Relaxed structures from a DFT study of NH3 adsorbed on Ir(211)

They can include metastable forms and reference structures, such as a clean host or a free molecule. Learned potentials proposed many of the starting structures, and made any amorphous part.

A slab (H3Ir72N), relaxed in rev-vdW-DF2 with the first 36 atoms held:
76
Lattice="10.5678 0 0 -2.1136 10.3543 0 0 0 25" pbc="T T F"
Ir 9.511 0.863 6
Ir 7.397 2.589 6
Ir 5.284 4.314 6
Ir 3.17 6.04 6
Ir 1.057 7.766 6
Ir -1.057 9.492 6
Ir 3.523 0 6.788
Ir 1.409 1.726 6.788
Ir -0.705 3.451 6.788
Ir 7.75 5.177 6.788
Ir 5.636 6.903 6.788
Ir 3.523 8.629 6.788
Ir 5.988 0.863 7.575
Ir 3.875 2.589 7.575
Ir 1.761 4.314 7.575
Ir -0.352 6.04 7.575
Ir 8.102 7.766 7.575
Ir 5.988 9.492 7.575
Ir 0 0 8.363
Ir 8.454 1.726 8.363
Ir 6.341 3.451 8.363
Ir 4.227 5.177 8.363
Ir 2.114 6.903 8.363
Ir 0 8.629 8.363
Ir 2.466 0.863 9.151
Ir 0.352 2.589 9.151
Ir 8.806 4.314 9.151
Ir 6.693 6.04 9.151
Ir 4.579 7.766 9.151
Ir 2.466 9.492 9.151
Ir 7.045 0 9.938
Ir 4.932 1.726 9.938
Ir 2.818 3.451 9.938
Ir 0.705 5.177 9.938
Ir -1.409 6.903 9.938
Ir 7.045 8.629 9.938
Ir 9.497 0.845 10.721
Ir 7.382 2.572 10.721
Ir 5.27 4.296 10.718
Ir 3.157 6.017 10.718
Ir 1.036 7.748 10.718
Ir -1.072 9.475 10.718
Ir 1.389 1.701 11.457
Ir 9.841 3.424 11.455
Ir 7.73 5.153 11.457
Ir 5.617 6.877 11.456
Ir 3.498 8.599 11.457
Ir 1.387 10.33 11.456
Ir 5.997 0.867 12.254
Ir 3.879 2.598 12.253
Ir 1.756 4.327 12.266
Ir -0.339 6.037 12.267
Ir 8.11 7.772 12.253
Ir 5.99 9.501 12.254
Ir -0.001 0.003 13.147
Ir 6.344 3.451 13.147
Ir 2.114 6.904 13.115
Ir 8.453 1.724 13.153
Ir 4.227 5.176 13.161
Ir -0.002 8.629 13.16
Ir 2.454 0.839 13.775
Ir 0.34 2.585 13.78
Ir 8.806 4.302 13.78
Ir 6.672 6.023 13.776
Ir 4.568 7.756 13.78
Ir 2.459 9.478 13.779
Ir 4.868 1.651 14.497
Ir 2.772 3.354 14.491
Ir 9.073 6.838 14.492
Ir 6.985 8.552 14.497
Ir 4.871 10.28 14.504
Ir 0.671 5.136 14.556
N 1.385 6.001 16.384
H 2.411 5.974 16.381
H 1.088 6.982 16.426
H 1.038 5.507 17.211

A slab (H3Ir72N), relaxed in rev-vdW-DF2 with the first 36 atoms held:
76
Lattice="10.5678 0 0 -2.1136 10.3543 0 0 0 25" pbc="T T F"
Ir 9.511 0.863 6
Ir 7.397 2.589 6
Ir 5.284 4.314 6
Ir 3.17 6.04 6
Ir 1.057 7.766 6
Ir -1.057 9.492 6
Ir 3.523 0 6.788
Ir 1.409 1.726 6.788
Ir -0.705 3.451 6.788
Ir 7.75 5.177 6.788
Ir 5.636 6.903 6.788
Ir 3.523 8.629 6.788
Ir 5.988 0.863 7.575
Ir 3.875 2.589 7.575
Ir 1.761 4.314 7.575
Ir -0.352 6.04 7.575
Ir 8.102 7.766 7.575
Ir 5.988 9.492 7.575
Ir 0 0 8.363
Ir 8.454 1.726 8.363
Ir 6.341 3.451 8.363
Ir 4.227 5.177 8.363
Ir 2.114 6.903 8.363
Ir 0 8.629 8.363
Ir 2.466 0.863 9.151
Ir 0.352 2.589 9.151
Ir 8.806 4.314 9.151
Ir 6.693 6.04 9.151
Ir 4.579 7.766 9.151
Ir 2.466 9.492 9.151
Ir 7.045 0 9.938
Ir 4.932 1.726 9.938
Ir 2.818 3.451 9.938
Ir 0.705 5.177 9.938
Ir -1.409 6.903 9.938
Ir 7.045 8.629 9.938
Ir 9.491 0.845 10.718
Ir 7.382 2.572 10.718
Ir 5.27 4.296 10.721
Ir 3.155 6.023 10.721
Ir 1.043 7.747 10.718
Ir -1.07 9.468 10.718
Ir 1.385 1.696 11.457
Ir 9.841 3.427 11.456
Ir 7.73 5.153 11.457
Ir 5.614 6.875 11.455
Ir 3.503 8.604 11.457
Ir 1.39 10.328 11.456
Ir 5.996 0.869 12.253
Ir 3.877 2.598 12.253
Ir 1.77 4.318 12.254
Ir -0.348 6.049 12.253
Ir 8.096 7.778 12.267
Ir 6.001 9.488 12.266
Ir 0.001 0.001 13.115
Ir 6.339 3.455 13.147
Ir 2.117 6.902 13.147
Ir 8.453 1.726 13.161
Ir 4.225 5.175 13.153
Ir 0 8.627 13.16
Ir 2.454 0.853 13.779
Ir 0.345 2.575 13.78
Ir 8.794 4.291 13.776
Ir 6.681 6.037 13.78
Ir 4.578 7.753 13.78
Ir 2.445 9.475 13.775
Ir 4.871 1.649 14.497
Ir 2.758 3.377 14.504
Ir 0.641 5.103 14.497
Ir 9.112 6.806 14.492
Ir 4.845 10.29 14.492
Ir 7.012 8.588 14.557
H 9.624 0.115 16.363
H -1.835 9.345 16.44
N 7.716 9.464 16.383
H 7.28 9.047 17.21

A slab (H3Ir72N), relaxed in rev-vdW-DF2 with the first 36 atoms held:
76
Lattice="10.5678 0 0 -2.1136 10.3543 0 0 0 25" pbc="T T F"
Ir 9.511 0.863 6
Ir 7.397 2.589 6
Ir 5.284 4.314 6
Ir 3.17 6.04 6
Ir 1.057 7.766 6
Ir -1.057 9.492 6
Ir 3.523 0 6.788
Ir 1.409 1.726 6.788
Ir -0.705 3.451 6.788
Ir 7.75 5.177 6.788
Ir 5.636 6.903 6.788
Ir 3.523 8.629 6.788
Ir 5.988 0.863 7.575
Ir 3.875 2.589 7.575
Ir 1.761 4.314 7.575
Ir -0.352 6.04 7.575
Ir 8.102 7.766 7.575
Ir 5.988 9.492 7.575
Ir 0 0 8.363
Ir 8.454 1.726 8.363
Ir 6.341 3.451 8.363
Ir 4.227 5.177 8.363
Ir 2.114 6.903 8.363
Ir 0 8.629 8.363
Ir 2.466 0.863 9.151
Ir 0.352 2.589 9.151
Ir 8.806 4.314 9.151
Ir 6.693 6.04 9.151
Ir 4.579 7.766 9.151
Ir 2.466 9.492 9.151
Ir 7.045 0 9.938
Ir 4.932 1.726 9.938
Ir 2.818 3.451 9.938
Ir 0.705 5.177 9.938
Ir -1.409 6.903 9.938
Ir 7.045 8.629 9.938
Ir 9.496 0.846 10.721
Ir 7.384 2.57 10.718
Ir 5.271 4.291 10.718
Ir 3.15 6.022 10.718
Ir 1.041 7.749 10.718
Ir -1.07 9.473 10.721
Ir 1.387 1.698 11.455
Ir 9.844 3.427 11.457
Ir 7.73 5.151 11.456
Ir 5.612 6.873 11.457
Ir 3.501 8.604 11.456
Ir 1.389 10.33 11.457
Ir 5.993 0.872 12.253
Ir 3.869 2.601 12.267
Ir 1.774 4.311 12.267
Ir -0.344 6.046 12.253
Ir 8.104 7.775 12.253
Ir 5.997 9.495 12.253
Ir 8.458 1.725 13.147
Ir 4.228 5.178 13.116
Ir -0.001 8.632 13.147
Ir 6.341 3.45 13.16
Ir 2.112 6.903 13.16
Ir 8.453 10.352 13.153
Ir 2.454 0.859 13.78
Ir 0.351 2.576 13.78
Ir 8.786 4.297 13.775
Ir 6.681 6.03 13.78
Ir 4.572 7.752 13.78
Ir 2.453 9.467 13.775
Ir 4.885 1.628 14.491
Ir 0.618 5.112 14.492
Ir 9.098 6.826 14.497
Ir 6.984 8.554 14.504
Ir 4.868 10.28 14.497
Ir 2.784 3.41 14.556
H 4.512 4.207 16.414
N 3.488 4.27 16.39
H 3.225 5.262 16.412
H 3.102 3.801 17.214

A slab (H3Ir72N), relaxed in rev-vdW-DF2 with the first 36 atoms held:
76
Lattice="10.5678 0 0 -2.1136 10.3543 0 0 0 25" pbc="T T F"
Ir 9.511 0.863 6
Ir 7.397 2.589 6
Ir 5.284 4.314 6
Ir 3.17 6.04 6
Ir 1.057 7.766 6
Ir -1.057 9.492 6
Ir 3.523 0 6.788
Ir 1.409 1.726 6.788
Ir -0.705 3.451 6.788
Ir 7.75 5.177 6.788
Ir 5.636 6.903 6.788
Ir 3.523 8.629 6.788
Ir 5.988 0.863 7.575
Ir 3.875 2.589 7.575
Ir 1.761 4.314 7.575
Ir -0.352 6.04 7.575
Ir 8.102 7.766 7.575
Ir 5.988 9.492 7.575
Ir 0 0 8.363
Ir 8.454 1.726 8.363
Ir 6.341 3.451 8.363
Ir 4.227 5.177 8.363
Ir 2.114 6.903 8.363
Ir 0 8.629 8.363
Ir 2.466 0.863 9.151
Ir 0.352 2.589 9.151
Ir 8.806 4.314 9.151
Ir 6.693 6.04 9.151
Ir 4.579 7.766 9.151
Ir 2.466 9.492 9.151
Ir 7.045 0 9.938
Ir 4.932 1.726 9.938
Ir 2.818 3.451 9.938
Ir 0.705 5.177 9.938
Ir -1.409 6.903 9.938
Ir 7.045 8.629 9.938
Ir 9.496 0.846 10.721
Ir 7.384 2.57 10.718
Ir 5.271 4.291 10.718
Ir 3.15 6.022 10.718
Ir 1.041 7.749 10.718
Ir -1.07 9.473 10.721
Ir 1.387 1.698 11.455
Ir 9.844 3.427 11.457
Ir 7.731 5.151 11.456
Ir 5.612 6.873 11.457
Ir 3.501 8.605 11.456
Ir 1.389 10.33 11.457
Ir 5.993 0.872 12.253
Ir 3.869 2.601 12.267
Ir 1.774 4.311 12.266
Ir -0.344 6.046 12.253
Ir 8.104 7.775 12.254
Ir 5.997 9.495 12.254
Ir 8.458 1.725 13.147
Ir 4.228 5.178 13.115
Ir -0.001 8.632 13.147
Ir 6.341 3.45 13.161
Ir 2.112 6.903 13.16
Ir 8.453 10.353 13.153
Ir 2.454 0.859 13.78
Ir 0.351 2.576 13.78
Ir 8.786 4.298 13.776
Ir 6.681 6.031 13.779
Ir 4.572 7.753 13.779
Ir 2.454 9.468 13.775
Ir 4.885 1.629 14.492
Ir 0.618 5.112 14.491
Ir 9.098 6.826 14.497
Ir 6.985 8.555 14.504
Ir 4.868 10.28 14.497
Ir 2.784 3.411 14.556
N 3.493 4.275 16.386
H 4.519 4.253 16.384
H 3.192 5.255 16.429
H 3.147 3.779 17.212
